Relaxed crystal structures

W3Pt2C2 (P63/mmc), relaxed in r2SCAN:
{"group": "P6_3/mmc", "cell": {"a": 2.88, "c": 24.643}, "sites": [["W", "2b", 0, 0, 0.25], ["W", "4e", 0, 0, 0.1353], ["C", "4f", "1/3", "2/3", 0.1919], ["Pt", "4f", "1/3", "2/3", 0.0487]]}

WRe2C2 (P63/mmc), relaxed in r2SCAN:
{"group": "P6_3/mmc", "cell": {"a": 2.868, "c": 15.554}, "sites": [["W", "2c", "1/3", "2/3", 0.25], ["Re", "4f", "1/3", "2/3", 0.0686], ["C", "4f", "1/3", "2/3", 0.6572]]}

WOs2C2 (P63/mmc), relaxed in r2SCAN:
{"group": "P6_3/mmc", "cell": {"a": 2.861, "c": 15.485}, "sites": [["W", "2c", "1/3", "2/3", 0.25], ["Os", "4f", "1/3", "2/3", 0.0699], ["C", "4f", "1/3", "2/3", 0.6569]]}

W5Os4C4 (P63/mmc), no spin, relaxed in r2SCAN:
{"group": "P6_3/mmc", "cell": {"a": 2.854, "c": 44.249}, "sites": [["W", "2c", "1/3", "2/3", 0.25], ["W", "4f", "1/3", "2/3", 0.1854], ["W", "4f", "1/3", "2/3", 0.1212], ["C", "4f", "1/3", "2/3", 0.7177], ["C", "4f", "1/3", "2/3", 0.653], ["Os", "4f", "1/3", "2/3", 0.5713], ["Os", "4f", "1/3", "2/3", 0.0235]]}

Re2PtC (R-3m), relaxed in r2SCAN:
{"group": "R-3m", "cell": {"a": 2.849, "c": 42.715}, "sites": [["Re", "6c", 0, 0, 0.0774], ["Re", "6c", 0, 0, 0.1421], ["C", "6c", 0, 0, 0.2249], ["Pt", "6c", 0, 0, 0.3058]]}

WRe2Pt2C2 (P63/mmc), relaxed in r2SCAN:
{"group": "P6_3/mmc", "cell": {"a": 2.86, "c": 24.364}, "sites": [["W", "2b", 0, 0, 0.25], ["Re", "4e", 0, 0, 0.1351], ["C", "4f", "1/3", "2/3", 0.1903], ["Pt", "4f", "1/3", "2/3", 0.0481]]}

W3Au2C2 (P63/mmc), relaxed in r2SCAN:
{"group": "P6_3/mmc", "cell": {"a": 2.924, "c": 24.938}, "sites": [["W", "2b", 0, 0, 0.25], ["W", "4e", 0, 0, 0.1381], ["C", "4f", "1/3", "2/3", 0.1926], ["Au", "4f", "1/3", "2/3", 0.0481]]}

V2PtC (P63/mmc), relaxed in r2SCAN:
{"group": "P6_3/mmc", "cell": {"a": 2.881, "c": 13.026}, "sites": [["V", "4f", "1/3", "2/3", 0.085], ["Pt", "2d", "1/3", "2/3", 0.75], ["C", "2a", 0, 0, 0]]}

Re2PtC (P63/mmc), relaxed in r2SCAN:
{"group": "P6_3/mmc", "cell": {"a": 2.798, "c": 14.774}, "sites": [["Re", "4f", "1/3", "2/3", 0.094], ["Pt", "2d", "1/3", "2/3", 0.75], ["C", "2a", 0, 0, 0]]}

W6Re2PtC7 (P-6m2), relaxed in r2SCAN:
{"group": "P-6m2", "cell": {"a": 2.893, "c": 24.181}, "sites": [["Pt", "1c", "1/3", "2/3", 0], ["Re", "2g", 0, 0, 0.0909], ["W", "2g", 0, 0, 0.2062], ["W", "2g", 0, 0, 0.3239], ["W", "2g", 0, 0, 0.4413], ["C", "2h", "1/3", "2/3", 0.1451], ["C", "2h", "1/3", "2/3", 0.2641], ["C", "2h", "1/3", "2/3", 0.3822], ["C", "1d", "1/3", "2/3", 0.5]]}

W8Ir2PtC7 (P-6m2), relaxed in r2SCAN:
{"group": "P-6m2", "cell": {"a": 2.886, "c": 28.617}, "sites": [["Pt", "1a", 0, 0, 0], ["Ir", "2h", "1/3", "2/3", 0.0796], ["W", "2g", 0, 0, 0.1526], ["W", "2g", 0, 0, 0.2514], ["W", "2g", 0, 0, 0.3509], ["W", "2g", 0, 0, 0.4503], ["C", "2h", "1/3", "2/3", 0.2018], ["C", "2h", "1/3", "2/3", 0.3011], ["C", "2h", "1/3", "2/3", 0.4006], ["C", "1d", "1/3", "2/3", 0.5]]}

W9Ru2PtC8 (P-6m2), relaxed in r2SCAN:
{"group": "P-6m2", "cell": {"a": 2.891, "c": 31.268}, "sites": [["Pt", "1a", 0, 0, 0], ["Ru", "2h", "1/3", "2/3", 0.0703], ["W", "2g", 0, 0, 0.1365], ["W", "2g", 0, 0, 0.2271], ["W", "2g", 0, 0, 0.3181], ["W", "2g", 0, 0, 0.4091], ["W", "1b", 0, 0, 0.5], ["C", "2h", "1/3", "2/3", 0.1821], ["C", "2h", "1/3", "2/3", 0.2728], ["C", "2h", "1/3", "2/3", 0.3636], ["C", "2h", "1/3", "2/3", 0.4546]]}

W6Re2AuC7 (P-6m2), relaxed in r2SCAN:
{"group": "P-6m2", "cell": {"a": 2.897, "c": 24.379}, "sites": [["Au", "1c", "1/3", "2/3", 0], ["Re", "2g", 0, 0, 0.0951], ["W", "2g", 0, 0, 0.2088], ["W", "2g", 0, 0, 0.3255], ["W", "2g", 0, 0, 0.4418], ["C", "2h", "1/3", "2/3", 0.1478], ["C", "2h", "1/3", "2/3", 0.2662], ["C", "2h", "1/3", "2/3", 0.3832], ["C", "1d", "1/3", "2/3", 0.5]]}

W6Re2PtC7 (R-3m), relaxed in r2SCAN:
{"group": "R-3m", "cell": {"a": 2.894, "c": 144.908}, "sites": [["Pt", "6c", 0, 0, 0.3253], ["Re", "6c", 0, 0, 0.0226], ["Re", "6c", 0, 0, 0.1592], ["W", "6c", 0, 0, 0.0418], ["W", "6c", 0, 0, 0.0614], ["W", "6c", 0, 0, 0.081], ["W", "6c", 0, 0, 0.1006], ["W", "6c", 0, 0, 0.1202], ["W", "6c", 0, 0, 0.1399], ["C", "6c", 0, 0, 0.3017], ["C", "6c", 0, 0, 0.2819], ["C", "6c", 0, 0, 0.2622], ["C", "6c", 0, 0, 0.2425], ["C", "6c", 0, 0, 0.2229], ["C", "6c", 0, 0, 0.2032], ["C", "6c", 0, 0, 0.1834]]}

W6Re2PtC7 (P-3m1), relaxed in r2SCAN:
{"group": "P-3m1", "cell": {"a": 2.895, "c": 48.275}, "sites": [["Pt", "2d", "1/3", "2/3", 0.9758], ["Re", "2d", "1/3", "2/3", 0.0675], ["Re", "2d", "1/3", "2/3", 0.4777], ["W", "2d", "1/3", "2/3", 0.1253], ["W", "2d", "1/3", "2/3", 0.1842], ["W", "2d", "1/3", "2/3", 0.243], ["W", "2d", "1/3", "2/3", 0.3018], ["W", "2d", "1/3", "2/3", 0.3606], ["W", "2d", "1/3", "2/3", 0.4196], ["C", "2d", "1/3", "2/3", 0.9052], ["C", "2d", "1/3", "2/3", 0.8458], ["C", "2d", "1/3", "2/3", 0.7866], ["C", "2d", "1/3", "2/3", 0.7277], ["C", "2d", "1/3", "2/3", 0.6686], ["C", "2d", "1/3", "2/3", 0.6096], ["C", "2d", "1/3", "2/3", 0.5502]]}
